Relaxed crystal structures

ZrC (Fm-3m), relaxed in LDA:
{"group": "Fm-3m", "cell": {"a": 4.642}, "sites": [["Zr", "4a", 0, 0, 0], ["C", "4b", 0.5, 0.5, 0.5]]}

Ti3SnC4 (Pm-3m), relaxed in r2SCAN:
{"group": "Pm-3m", "cell": {"a": 4.439}, "sites": [["Ti", "3c", 0, 0.5, 0.5], ["Sn", "1a", 0, 0, 0], ["C", "1b", 0.5, 0.5, 0.5], ["C", "3d", 0.5, 0, 0]]}
